Relaxed crystal structures

UGe2 (Cmmm), relaxed in r2SCAN:
{"group": "Cmmm", "cell": {"a": 4.048, "b": 15.121, "c": 4.162}, "sites": [["U", "4i", 0, 0.3574, 0], ["Ge", "2a", 0, 0, 0], ["Ge", "2c", 0.5, 0, 0.5], ["Ge", "4j", 0, 0.1949, 0.5]]}

UGeS (P4/nmm), relaxed in r2SCAN:
{"group": "P4/nmm", "origin": 2, "cell": {"a": 3.852, "c": 8.551}, "sites": [["U", "2c", 0.25, 0.25, 0.2881], ["Ge", "2a", 0.75, 0.25, 0], ["S", "2c", 0.25, 0.25, 0.6288]]}

URuGe (Pnma), relaxed in r2SCAN:
{"group": "Pnma", "cell": {"a": 6.792, "b": 4.688, "c": 7.076}, "sites": [["U", "4c", -0.0139, 0.25, 0.709], ["Ru", "4c", 0.2285, 0.25, 0.0442], ["Ge", "4c", 0.3187, 0.25, 0.4019]]}

URuGe (Pnma), no spin, relaxed in r2SCAN:
{"group": "Pnma", "cell": {"a": 6.522, "b": 4.392, "c": 7.472}, "sites": [["U", "4c", -0.0137, 0.25, 0.7073], ["Ru", "4c", 0.2426, 0.25, 0.0783], ["Ge", "4c", 0.3163, 0.25, 0.4149]]}

UGeP (P4/nmm), relaxed in r2SCAN:
{"group": "P4/nmm", "origin": 2, "cell": {"a": 3.895, "c": 8.016}, "sites": [["U", "2c", 0.25, 0.25, 0.3023], ["Ge", "2a", 0.75, 0.25, 0], ["P", "2c", 0.25, 0.25, 0.6511]]}
